Relaxed surfaces of BiPbZrNbO7 (P41)

Miller indices refer to the conventional cell with roughly a = 7.6 Å, c = 10.8 Å. A slab's termination, or an adsorbate's site, needn't be the most stable one. Unless it was free, the lattice is the bulk crystal's, which may come from another functional.

A (100) slab (8 Bi, 8 Nb, 56 O, 8 Pb and 8 Zr atoms), relaxed in r2SCAN:
88
Lattice="7.6223 0 0 0 10.9771 0 0 0 31.3044" pbc="T T F"
O 4.378 6.456 7.472
O 7.227 6.612 7.788
Pb 1.614 5.368 7.905
Nb 5.759 5.622 8.322
O 7.126 4.069 8.504
O 4.431 3.955 8.661
Pb 3.68 8.182 9.127
O 2.076 6.738 9.567
O 1.956 3.181 9.724
O 1.765 9.724 9.842
O 6.106 9.84 9.805
O 5.653 1.983 10.021
O 5.543 6.344 10.05
Zr 7.56 2.901 10.052
Nb 3.835 2.958 10.085
Bi 0.055 8.437 10.09
O 3.393 1.164 10.952
O 0.294 1.114 11.118
Bi 5.808 0.255 11.343
O 4.13 4.1 11.516
Zr 1.917 10.854 11.522
O 7.175 4.05 11.596
Zr 5.723 5.58 11.995
Bi 2.006 5.907 12.132
O 0.345 9.435 12.123
O 7.322 6.757 12.325
O 3.38 9.488 12.309
O 4.134 6.738 12.539
O 1.889 0.501 13.64
O 5.774 1.777 13.651
O 1.833 4.554 13.694
Nb 3.816 8.38 13.714
O 1.951 7.447 13.772
Zr 0.002 8.267 13.777
O 5.648 8.832 13.824
Pb 3.756 2.838 13.93
Bi 7.391 3.143 13.872
O 5.795 4.702 13.885
O 3.283 9.525 15.186
O 4.328 6.828 15.334
O 7.178 6.826 15.35
O 0.423 9.6 15.288
Pb 5.772 0.1 15.469
Nb 1.898 0.153 15.464
Pb 1.851 5.588 15.835
Nb 5.724 5.641 15.84
O 0.444 1.337 15.955
O 3.294 1.34 15.97
O 7.199 4.112 16.016
O 4.339 4.037 16.119
Pb 3.866 8.326 17.375
Bi 0.231 8.631 17.432
O 1.827 10.19 17.419
O 5.671 1.959 17.532
Zr 7.62 2.779 17.528
O 1.974 3.343 17.481
Nb 3.806 2.891 17.59
O 5.79 10.042 17.61
O 5.733 5.99 17.664
O 1.848 7.266 17.653
O 3.488 1.249 18.765
O 0.3 1.268 18.979
O 4.242 4 18.996
Bi 5.616 0.418 19.173
O 7.278 3.946 19.181
Zr 1.9 0.091 19.31
O 0.447 9.538 19.709
Zr 5.706 5.366 19.782
O 3.492 9.588 19.788
Bi 1.815 5.744 19.962
O 7.328 6.602 20.187
O 4.229 6.652 20.352
Bi 7.567 2.949 21.214
Nb 3.787 8.447 21.219
O 2.079 0.856 21.255
O 1.97 7.472 21.284
Zr 0.062 8.39 21.253
O 5.857 4.235 21.462
O 1.516 4.352 21.499
O 5.666 8.67 21.58
O 5.546 1.25 21.738
Pb 3.942 2.693 22.177
O 3.192 9.443 22.643
O 0.497 9.558 22.801
Nb 1.864 0.133 22.982
Pb 6.009 10.856 23.4
O 0.395 1.124 23.517
O 3.245 0.967 23.832

A (112) slab (12 Bi, 12 Nb, 84 O, 12 Pb and 12 Zr atoms), relaxed in r2SCAN with the first 44 atoms held:
132
Lattice="10.7795 0 0 0 15.3848 0 0 0 25.2581" pbc="T T F"
O 0.489 8.76 11.346
O 2.093 4.855 11.45
Pb 6.734 10.856 11.421
O 8.687 12.562 11.436
O 4.901 0.92 11.496
O 0.752 1.025 11.455
O 8.686 4.899 11.529
Zr 1.367 6.885 11.518
Pb 6.91 6.891 11.542
O 4.638 8.721 11.452
Zr 1.332 10.733 11.516
O 2.093 12.641 11.478
Nb 1.373 3.077 11.598
Nb 1.333 14.608 11.606
O 8.243 9.22 11.661
O 5.187 13.035 11.693
Bi 6.859 3.15 11.914
O 5.593 5.121 11.918
Bi 6.549 14.735 11.867
O 7.927 1.243 11.951
O 0.002 3.511 12.84
O 2.644 2.507 12.895
O 10.77 6.312 12.937
O 2.746 10.187 12.908
O 0.009 14.075 12.865
O 2.685 14.934 12.936
O 2.731 7.303 12.997
O 10.674 10.987 12.995
Zr 4.058 1.126 13.466
Nb 9.446 5.063 13.493
Nb 4.017 8.901 13.501
Pb 3.869 12.69 13.469
Zr 9.413 12.667 13.464
Pb 9.435 1.033 13.59
Bi 4.231 5.325 13.616
Bi 9.31 9.218 13.568
O 5.495 2.609 13.692
O 8.086 3.509 13.746
O 8.095 6.398 13.795
O 5.286 7.284 13.819
O 5.493 14.974 13.821
O 5.388 10.15 13.913
O 8.083 11.057 13.894
O 8.049 14.153 13.855
Pb 1.643 14.932 7
O 7.02 8.558 7.179
Pb 1.013 11.182 7.171
O 6.463 12.58 7.171
O 7.049 1.245 7.288
O 6.481 4.906 7.286
O 3.297 0.8 7.683
O 10.162 4.472 7.708
O 3.469 8.464 7.827
Zr 6.782 10.666 7.781
O 9.998 12.325 7.817
Zr 6.73 14.501 7.827
Nb 6.755 3.017 7.947
Bi 1.118 3.225 7.926
Nb 6.734 6.815 7.903
O 0.318 1.027 8.01
Bi 1.682 7.207 7.967
O 2.199 12.885 8.106
O 2.365 5.061 8.166
O 0.52 9.161 8.218
O 5.304 2.669 8.966
O 8.178 6.496 8.957
O 5.339 10.236 8.992
O 8.184 14.115 9.023
O 5.338 14.75 9.086
O 8.003 3.325 9.205
O 5.513 7.172 9.168
O 8.037 10.999 9.16
Zr 3.909 1.03 9.516
Zr 9.588 4.944 9.545
Nb 3.975 8.938 9.616
Nb 9.515 12.682 9.6
Pb 9.705 0.9 9.665
Bi 9.792 9.03 9.748
Bi 3.599 12.86 9.707
Pb 3.86 4.798 9.775
O 0.076 6.486 9.836
O 2.682 7.352 9.95
O 2.682 2.596 10.021
O 0.132 3.348 9.974
O 2.781 10.313 10.001
O 10.602 11.081 10.118
O 10.741 14.025 10.105
O 2.732 14.821 10.134
O 5.864 4.96 15.198
O 7.475 1.039 15.292
O 3.189 1.331 15.345
O 10.191 4.91 15.316
O 3.221 8.837 15.281
O 7.576 8.826 15.315
O 6.063 12.591 15.296
Zr 6.707 3.072 15.385
Zr 6.751 6.971 15.408
O 10.273 12.893 15.374
Pb 1.51 3.234 15.455
Nb 6.69 10.825 15.495
Nb 6.765 14.667 15.457
Pb 1.257 7.164 15.628
O 2.997 5.25 15.707
O 10.714 9.18 15.779
Bi 1.343 10.988 16.168
O 0.064 1.724 16.538
O 2.442 13.051 16.498
Bi 1.236 14.852 16.456
O 5.216 15.075 16.52
O 8.297 3.405 16.584
O 5.3 7.236 16.806
O 5.499 10.126 16.763
O 8.061 11.211 16.753
O 7.893 6.169 16.932
O 7.829 14.045 16.861
O 5.548 2.412 16.953
Nb 3.897 1.5 17.069
Nb 9.487 5.228 17.115
Zr 3.898 8.89 17.144
Zr 9.466 12.826 17.135
Bi 4.06 5.55 17.434
O 2.851 2.912 17.505
O 10.599 6.604 17.459
Pb 9.318 9.239 17.46
O 2.832 7.24 17.738
O 2.629 10.263 17.676
O 10.623 11.228 17.689
Pb 4.202 13.378 17.726
Bi 9.311 2.039 17.832
O 2.946 0.029 17.921
O 10.632 14.283 17.881
O 9.986 3.969 18.453
